Relaxed structures from a DFT study of benzene adsorbed on bare Mo(110)

They can include metastable forms and reference structures, such as a clean host or a free molecule. Learned potentials proposed many of the starting structures, and made any amorphous part.

A slab (C6H6Mo64), relaxed in r2SCAN+rVV10 with the first 32 atoms held:
76
Lattice="10.8912 0 0 -3.6304 10.2683 0 0 0 28" pbc="T T F"
Mo 0.908 1.284 5
Mo 3.63 1.284 5
Mo 6.353 1.284 5
Mo 9.076 1.284 5
Mo 0 3.851 5
Mo 2.723 3.851 5
Mo 5.446 3.851 5
Mo 8.168 3.851 5
Mo -0.908 6.418 5
Mo 1.815 6.418 5
Mo 4.538 6.418 5
Mo 7.261 6.418 5
Mo -1.815 8.985 5
Mo 0.908 8.985 5
Mo 3.63 8.985 5
Mo 6.353 8.985 5
Mo 0 0 7.223
Mo 2.723 0 7.223
Mo 5.446 0 7.223
Mo 8.168 0 7.223
Mo -0.908 2.567 7.223
Mo 1.815 2.567 7.223
Mo 4.538 2.567 7.223
Mo 7.261 2.567 7.223
Mo -1.815 5.134 7.223
Mo 0.908 5.134 7.223
Mo 3.63 5.134 7.223
Mo 6.353 5.134 7.223
Mo -2.723 7.701 7.223
Mo 0 7.701 7.223
Mo 2.723 7.701 7.223
Mo 5.446 7.701 7.223
Mo 0.905 1.285 9.444
Mo 6.363 1.292 9.438
Mo 2.726 3.847 9.445
Mo 5.447 3.849 9.449
Mo -0.912 6.406 9.439
Mo 1.801 6.416 9.45
Mo 7.263 6.417 9.45
Mo 0.915 8.979 9.439
Mo 3.627 8.999 9.449
Mo 6.358 8.983 9.445
Mo 3.64 1.277 9.46
Mo 9.081 1.278 9.465
Mo 0.007 3.849 9.465
Mo 8.171 3.849 9.465
Mo 4.525 6.428 9.46
Mo -1.805 8.978 9.461
Mo 2.667 0.04 11.6
Mo -0.898 2.561 11.596
Mo 1.822 2.558 11.591
Mo 4.54 2.578 11.579
Mo 7.259 2.573 11.576
Mo 0.926 5.122 11.583
Mo 3.653 5.108 11.573
Mo 6.364 5.128 11.597
Mo 9.072 5.136 11.578
Mo 5.479 7.689 11.573
Mo 8.161 7.696 11.58
Mo -3.62 10.266 11.591
Mo 4.556 10.255 11.585
Mo 0.019 7.7 11.671
Mo 2.761 7.676 11.73
Mo 1.824 10.256 11.665
C 0.238 9.466 13.591
C 2.685 9.27 13.844
H -0.643 10.085 13.847
C 1.524 10.1 13.848
C 1.256 7.234 13.856
C 2.577 7.826 13.911
C 0.08 8.042 13.854
H 1.167 6.202 14.193
H 3.626 9.706 14.176
H 5.196 0.817 14.296
H -0.832 7.671 14.306
H 3.378 7.266 14.38

A slab (C6H6Mo64), relaxed in rev-vdW-DF2 with the first 32 atoms held:
76
Lattice="10.9054 0 0 -3.6351 10.2817 0 0 0 28.0364" pbc="T T F"
Mo 0.909 1.286 5.007
Mo 3.635 1.286 5.007
Mo 6.361 1.286 5.007
Mo 9.088 1.286 5.007
Mo 0 3.856 5.007
Mo 2.727 3.856 5.007
Mo 5.453 3.856 5.007
Mo 8.179 3.856 5.007
Mo -0.909 6.426 5.007
Mo 1.817 6.426 5.007
Mo 4.544 6.426 5.007
Mo 7.27 6.426 5.007
Mo -1.817 8.997 5.007
Mo 0.909 8.997 5.007
Mo 3.635 8.997 5.007
Mo 6.361 8.997 5.007
Mo 0 0 7.232
Mo 2.727 0 7.232
Mo 5.453 0 7.232
Mo 8.179 0 7.232
Mo -0.909 2.57 7.232
Mo 1.817 2.57 7.232
Mo 4.544 2.57 7.232
Mo 7.27 2.57 7.232
Mo -1.817 5.141 7.232
Mo 0.909 5.141 7.232
Mo 3.635 5.141 7.232
Mo 6.361 5.141 7.232
Mo -2.727 7.711 7.232
Mo 0 7.711 7.232
Mo 2.727 7.711 7.232
Mo 5.453 7.711 7.232
Mo -0.007 3.86 9.449
Mo 0.897 1.292 9.471
Mo 3.638 1.283 9.454
Mo 6.359 1.291 9.475
Mo 9.08 1.278 9.451
Mo 8.184 3.842 9.461
Mo 2.716 3.864 9.471
Mo 5.449 3.856 9.456
Mo -0.895 6.425 9.461
Mo 1.821 6.436 9.451
Mo 4.542 6.428 9.462
Mo 7.285 6.415 9.47
Mo -1.82 9 9.456
Mo 0.902 8.998 9.475
Mo 3.632 8.998 9.475
Mo 6.359 8.998 9.462
Mo 2.719 0.009 11.606
Mo 5.444 0.007 11.609
Mo 1.874 2.53 11.611
Mo 4.534 2.575 11.605
Mo 7.25 2.58 11.597
Mo 3.645 5.148 11.593
Mo 6.334 5.151 11.586
Mo -0.015 7.727 11.597
Mo 2.733 7.712 11.593
Mo 5.443 7.717 11.61
Mo 8.161 7.735 11.586
Mo 4.545 10.276 11.593
Mo 7.266 10.27 11.593
Mo 9.987 2.588 11.678
Mo 0.889 5.146 11.678
Mo 9.055 5.164 11.74
C 0.69 3.368 13.613
C -0.602 2.738 13.872
H 1.577 2.742 13.868
C 9.143 3.574 13.879
C 0.853 4.796 13.872
C -1.65 5.021 13.936
C -0.323 5.61 13.88
H 8.194 3.138 14.213
H -0.229 6.65 14.215
H 10.26 1.744 14.32
H 1.777 5.169 14.319
H 8.451 5.59 14.406

A slab (C6H6Mo64), relaxed in vdW-DF2 with the first 32 atoms held:
76
Lattice="11.1831 0 0 -3.7277 10.5435 0 0 0 28.7504" pbc="T T F"
Mo 0.932 1.318 5.134
Mo 3.727 1.318 5.134
Mo 6.523 1.318 5.134
Mo 9.319 1.318 5.134
Mo 0 3.954 5.134
Mo 2.796 3.954 5.134
Mo 5.592 3.954 5.134
Mo 8.387 3.954 5.134
Mo -0.932 6.59 5.134
Mo 1.864 6.59 5.134
Mo 4.66 6.59 5.134
Mo 7.456 6.59 5.134
Mo -1.864 9.226 5.134
Mo 0.932 9.226 5.134
Mo 3.727 9.226 5.134
Mo 6.523 9.226 5.134
Mo 0 0 7.417
Mo 2.796 0 7.417
Mo 5.592 0 7.417
Mo 8.387 0 7.417
Mo -0.932 2.636 7.417
Mo 1.864 2.636 7.417
Mo 4.66 2.636 7.417
Mo 7.456 2.636 7.417
Mo -1.864 5.272 7.417
Mo 0.932 5.272 7.417
Mo 3.727 5.272 7.417
Mo 6.523 5.272 7.417
Mo -2.796 7.907 7.417
Mo 0 7.907 7.417
Mo 2.796 7.907 7.417
Mo 5.592 7.907 7.417
Mo 0.92 1.326 9.716
Mo 3.728 1.317 9.696
Mo 6.521 1.324 9.717
Mo 9.314 1.311 9.696
Mo 8.397 3.941 9.712
Mo -0.011 3.961 9.71
Mo 2.784 3.962 9.716
Mo 5.588 3.955 9.695
Mo -0.917 6.585 9.712
Mo 1.868 6.597 9.696
Mo 4.658 6.592 9.705
Mo 7.472 6.577 9.713
Mo -1.866 9.229 9.695
Mo 0.925 9.227 9.717
Mo 3.725 9.227 9.717
Mo 6.521 9.227 9.705
Mo 2.785 0.014 11.9
Mo 5.584 0.006 11.904
Mo 1.921 2.595 11.905
Mo 4.645 2.642 11.899
Mo 7.426 2.632 11.88
Mo 3.742 5.282 11.881
Mo 6.503 5.272 11.881
Mo -2.802 7.928 11.881
Mo -0.005 7.936 11.88
Mo 2.807 7.914 11.892
Mo 5.584 7.912 11.904
Mo 4.657 10.532 11.892
Mo 7.45 10.526 11.881
Mo 10.233 2.641 11.983
Mo 0.921 5.288 11.983
Mo 9.273 5.305 12.041
C 0.716 3.448 14.114
C -0.587 2.833 14.32
H 1.589 2.832 14.347
C 0.862 4.881 14.32
C 9.447 3.66 14.386
C -1.625 5.102 14.365
C -0.302 5.687 14.387
H 10.539 1.809 14.664
H 8.5 3.222 14.678
H 1.809 5.277 14.663
H -0.207 6.726 14.68
H 8.734 5.684 14.76
